Relaxed point defects in SbAl3Br6 (P63)

Each is one defect in a periodic cell, named by the atoms that it adds and removes. Nearby atoms may have rearranged, and its site needn't be the most stable one. Unless it was free, the lattice is the bulk crystal's, which may come from another functional.

Zn in place of one Al atom (Al35Br72Sb12Zn, charge -1), relaxed in r2SCAN+rVV10:
120
Lattice="0 0 13.5802 18.3808 0 0 9.1904 15.9182 0" pbc="T T T"
Sb 2.434 0.765 0.016
Sb 16.506 1.749 0.015
Sb 8.615 13.426 0.023
Al 8.808 3 2.018
Al 11.377 6.083 1.994
Al 7.428 6.765 1.995
Al 19.468 4.886 2.375
Al 12.873 12.56 2.415
Al 22.817 14.424 2.419
Al 2.331 0.784 2.647
Al 16.6 1.712 2.647
Al 8.651 13.509 2.656
Br 17.728 6.264 2.817
Br 10.869 3.9 2.934
Br 7.167 4.543 2.932
Br 3.199 5.476 2.919
Br 9.576 7.421 2.923
Br 22.527 12.236 2.901
Br 14.92 13.39 2.87
Br 12.07 0.035 2.977
Br 12.315 10.451 2.988
Br 13.218 6.711 3.107
Br 5.985 8.072 3.108
Br 8.41 1.11 3.155
Br 16.284 9.75 3.201
Br 18.682 12.892 3.193
Br 4.561 1.412 3.33
Br 14.858 3.231 3.34
Br 20.206 9.239 3.257
Br 8.138 11.249 3.329
Sb 18.949 2.544 3.442
Sb 11.071 14.209 3.418
Sb 25.142 15.18 3.416
Al 16.206 9.829 5.429
Al 18.759 12.926 5.423
Al 20.151 9.153 5.484
Al 4.767 1.45 5.814
Al 14.665 3.334 5.827
Al 8.116 11.04 5.804
Zn 18.926 2.401 6.035
Al 11.029 14.265 6.058
Al 25.193 15.221 6.056
Br 12.615 2.482 6.26
Br 5.12 3.629 6.303
Br 9.858 9.688 6.287
Br 24.391 10.454 6.348
Br 16.693 12.034 6.334
Br 15.513 15.805 6.298
Br 15.169 5.467 6.369
Br 17.99 8.492 6.38
Br 20.383 11.399 6.383
Br 11.259 6.138 6.55
Br 14.353 9.217 6.537
Br 19.158 14.833 6.532
Br 8.9 2.972 6.574
Br 7.388 6.667 6.552
Br 21.612 7.91 6.64
Br 12.665 12.613 6.731
Br 22.995 14.455 6.728
Sb 2.429 0.78 6.797
Sb 16.524 1.753 6.794
Br 19.462 4.747 6.789
Sb 8.623 13.436 6.796
Al 8.793 2.988 8.8
Al 11.358 6.068 8.776
Al 7.413 6.76 8.781
Al 19.467 4.915 9.163
Al 12.859 12.516 9.195
Al 22.797 14.394 9.193
Al 2.363 0.736 9.403
Al 16.561 1.681 9.399
Al 8.639 13.499 9.423
Br 10.854 3.886 9.722
Br 7.151 4.532 9.708
Br 9.562 7.407 9.714
Br 22.512 12.212 9.698
Br 14.895 13.36 9.678
Br 12.063 0.016 9.758
Br 17.714 6.212 9.791
Br 12.293 10.412 9.774
Br 3.168 5.446 9.883
Br 13.204 6.693 9.884
Br 5.97 8.064 9.897
Br 8.396 1.104 9.952
Br 20.181 9.239 10.019
Br 16.265 9.742 9.985
Br 18.668 12.895 9.973
Br 4.578 1.388 10.135
Br 14.855 3.239 10.126
Br 8.126 11.243 10.121
Sb 18.945 2.503 10.177
Sb 11.064 14.178 10.199
Sb 25.122 15.157 10.199
Al 20.135 9.161 12.246
Al 16.193 9.843 12.211
Al 18.759 12.928 12.202
Al 4.771 1.482 12.595
Al 14.686 3.379 12.586
Al 8.106 11.035 12.591
Al 18.927 2.427 12.795
Al 11 14.247 12.824
Al 25.202 15.198 12.825
Br 12.656 2.518 13.08
Br 5.093 3.659 13.089
Br 15.225 5.494 13.142
Br 9.856 9.697 13.081
Br 24.381 10.457 13.143
Br 16.693 12.044 13.12
Br 17.983 8.519 13.169
Br 20.392 11.403 13.154
Br 15.487 15.842 13.166
Br 11.292 6.155 13.346
Br 7.4 6.666 13.346
Br 14.346 9.239 13.332
Br 19.158 14.833 13.316
Br 8.91 2.995 13.37
Br 21.581 7.892 13.394
Br 19.463 4.672 13.477
Br 12.677 12.661 13.522
Br 22.996 14.512 13.525

Zn in place of one Al atom (Al35Br72Sb12Zn, charge +1), loosely relaxed in r2SCAN+rVV10:
120
Lattice="0 0 13.5802 18.3808 0 0 9.1904 15.9182 0" pbc="T T T"
Sb 2.447 0.787 0.001
Al 8.798 2.972 2.025
Al 11.403 6.042 2.007
Al 7.462 6.753 1.985
Al 19.495 5.02 2.291
Al 12.918 12.556 2.381
Al 22.772 14.427 2.39
Al 2.319 0.75 2.621
Al 16.583 1.665 2.599
Al 8.653 13.472 2.615
Br 14.913 13.496 2.84
Br 10.879 3.848 2.933
Br 7.167 4.53 2.931
Br 17.731 6.301 2.855
Br 9.611 7.386 2.929
Br 22.513 12.25 2.891
Br 12.102 0.092 2.995
Br 3.202 5.487 2.992
Br 12.359 10.466 2.988
Br 13.252 6.647 3.133
Br 6.016 8.059 3.096
Br 8.354 1.082 3.151
Sb 18.944 2.609 3.243
Br 16.276 9.773 3.18
Br 18.655 12.919 3.164
Br 20.22 9.272 3.266
Br 8.144 11.209 3.266
Br 4.459 1.554 3.442
Sb 11.073 14.186 3.394
Sb 25.138 15.147 3.378
Br 14.961 3.245 3.465
Al 16.173 9.853 5.406
Al 18.671 12.982 5.393
Al 20.15 9.259 5.494
Zn 18.928 3.078 5.719
Al 8.108 10.79 5.714
Al 4.148 1.76 5.815
Al 15.389 3.342 5.83
Al 10.865 14.106 6.003
Al 25.269 14.97 5.983
Br 9.89 9.491 6.158
Br 5.993 10.286 6.26
Br 16.61 12.067 6.302
Br 15.856 5.438 6.404
Br 17.997 8.598 6.402
Br 20.343 11.516 6.375
Br 4.728 3.798 6.483
Br 11.423 5.823 6.515
Br 7.376 6.539 6.534
Br 14.344 9.161 6.512
Br 18.951 14.915 6.494
Br 8.727 2.878 6.603
Br 21.602 8.028 6.683
Br 12.574 12.582 6.726
Br 23.042 14.429 6.691
Br 14.321 15.832 6.705
Sb 1.752 0.754 6.845
Br 13.67 2.211 6.787
Sb 8.573 13.15 6.81
Sb 17.107 1.409 6.888
Br 19.604 5.032 6.866
Al 11.394 5.918 8.749
Al 8.714 2.928 8.836
Al 7.444 6.717 8.759
Al 12.862 12.511 9.197
Al 22.789 14.394 9.172
Al 19.49 5.071 9.303
Al 8.621 13.431 9.436
Al 2.228 0.773 9.489
Al 16.693 1.659 9.53
Br 9.635 7.354 9.597
Br 14.895 13.373 9.636
Br 12.042 0.021 9.652
Br 10.819 3.766 9.714
Br 22.57 12.221 9.711
Br 7.142 4.529 9.765
Br 12.261 10.428 9.786
Br 17.694 6.303 9.872
Br 13.225 6.568 9.873
Br 6.05 8.077 9.87
Br 8.296 1.047 9.983
Br 4.479 1.419 10.02
Br 14.982 3.258 10.037
Br 21.578 5.569 9.974
Br 20.203 9.279 10.044
Br 16.257 9.781 9.979
Br 18.696 12.901 9.98
Br 8.128 11.194 10.151
Sb 11.044 14.178 10.179
Sb 25.124 15.142 10.185
Sb 18.979 2.646 10.286
Al 16.184 9.876 12.207
Al 18.771 12.945 12.211
Al 20.136 9.189 12.271
Al 4.767 1.506 12.5
Al 14.7 3.422 12.512
Al 8.109 10.976 12.62
Al 10.989 14.255 12.814
Al 25.194 15.178 12.818
Br 12.674 2.532 12.929
Al 18.933 2.495 12.893
Br 5.082 3.678 12.993
Br 15.438 15.82 13.028
Br 15.289 5.505 13.108
Br 9.879 9.679 13.12
Br 16.693 12.072 13.116
Br 17.974 8.554 13.177
Br 24.384 10.44 13.189
Br 20.395 11.422 13.182
Br 7.431 6.649 13.338
Br 14.336 9.259 13.322
Br 19.162 14.86 13.315
Br 8.904 2.967 13.377
Br 19.486 4.78 13.441
Br 11.344 6.129 13.36
Br 21.567 7.9 13.429
Br 12.673 12.676 13.498
Br 22.973 14.546 13.503
Sb 16.485 1.757 13.563
Sb 8.612 13.407 13.574

Zn in place of one Al atom (Al35Br72Sb12Zn, atomic moments summing to 0.5 μB), relaxed in r2SCAN+rVV10:
120
Lattice="0 0 13.5802 18.3808 0 0 9.1904 15.9182 0" pbc="T T T"
Br 19.527 4.642 0.028
Sb 16.577 1.746 0.085
Al 8.808 2.988 2.021
Al 11.384 6.059 2.031
Al 7.439 6.764 1.987
Al 12.872 12.436 2.322
Al 22.782 14.402 2.416
Al 19.565 4.835 2.513
Al 2.449 0.644 2.618
Al 8.64 13.479 2.632
Al 16.616 1.643 2.736
Br 12.267 10.335 2.845
Br 14.905 13.277 2.81
Br 7.162 4.536 2.916
Br 9.579 7.408 2.939
Br 22.525 12.211 2.877
Br 12.058 0.016 3.008
Br 10.856 3.88 2.966
Br 3.293 5.409 3.027
Br 17.778 6.119 2.993
Br 5.987 8.071 3.09
Br 8.398 1.097 3.16
Br 13.224 6.653 3.169
Br 20.195 9.183 3.229
Br 16.259 9.639 3.191
Br 18.671 12.825 3.156
Br 4.66 1.306 3.297
Br 8.104 11.232 3.309
Br 14.948 3.248 3.379
Sb 11.094 14.096 3.373
Sb 25.119 15.127 3.44
Sb 19.06 2.389 3.483
Al 16.191 9.779 5.418
Al 18.749 12.88 5.386
Al 20.144 9.123 5.459
Al 4.797 1.493 5.77
Al 8.085 11.024 5.785
Al 14.634 3.379 5.853
Al 10.99 14.211 6.001
Al 25.154 15.196 6.076
Zn 18.798 2.433 6.16
Br 12.587 2.521 6.236
Br 5.073 3.677 6.239
Br 9.864 9.723 6.262
Br 24.361 10.469 6.349
Br 16.679 11.995 6.297
Br 15.194 5.479 6.436
Br 17.991 8.469 6.382
Br 20.386 11.371 6.354
Br 15.462 15.847 6.436
Br 7.371 6.729 6.55
Br 14.337 9.205 6.545
Br 19.126 14.8 6.484
Br 8.881 3.086 6.56
Br 11.297 6.212 6.584
Br 21.606 7.87 6.606
Sb 2.42 0.767 6.691
Br 12.692 12.658 6.71
Br 19.488 4.72 6.78
Sb 8.595 13.426 6.786
Br 22.961 14.463 6.758
Sb 16.437 1.737 6.857
Al 8.775 3.076 8.789
Al 11.353 6.145 8.813
Al 7.396 6.837 8.778
Al 19.435 4.988 9.172
Al 12.88 12.564 9.179
Al 22.77 14.442 9.231
Al 2.295 0.83 9.363
Al 8.623 13.532 9.414
Al 16.52 1.732 9.476
Br 10.833 3.956 9.737
Br 7.127 4.609 9.704
Br 17.647 6.26 9.708
Br 9.543 7.489 9.715
Br 14.906 13.415 9.669
Br 12.058 0.092 9.766
Br 12.278 10.484 9.787
Br 22.515 12.264 9.754
Br 8.366 1.174 9.907
Br 21.515 5.507 9.884
Br 5.949 8.136 9.896
Br 16.293 9.793 9.95
Br 4.525 1.465 10.036
Br 13.185 6.757 9.954
Br 20.204 9.252 9.993
Br 18.688 12.928 9.966
Br 8.126 11.278 10.102
Sb 11.058 14.244 10.132
Sb 18.907 2.583 10.205
Br 14.837 3.278 10.236
Sb 25.114 15.194 10.225
Al 20.165 9.151 12.221
Al 16.227 9.849 12.178
Al 18.795 12.925 12.195
Al 4.811 1.486 12.512
Al 8.098 11.021 12.569
Al 14.732 3.41 12.711
Al 18.982 2.434 12.83
Al 11.013 14.251 12.779
Al 25.219 15.199 12.858
Br 5.121 3.653 13.04
Br 15.514 15.817 13.01
Br 18.007 8.498 13.129
Br 9.846 9.683 13.052
Br 24.371 10.485 13.139
Br 20.424 11.386 13.137
Br 16.732 12.034 13.113
Br 12.726 2.524 13.235
Br 15.316 5.511 13.253
Br 7.419 6.662 13.339
Br 14.373 9.238 13.285
Br 19.196 14.819 13.33
Br 8.934 2.978 13.374
Br 11.331 6.153 13.382
Br 21.606 7.867 13.365
Br 12.68 12.64 13.431
Br 23.004 14.538 13.531
Sb 2.492 0.753 13.568
Sb 8.635 13.415 13.576
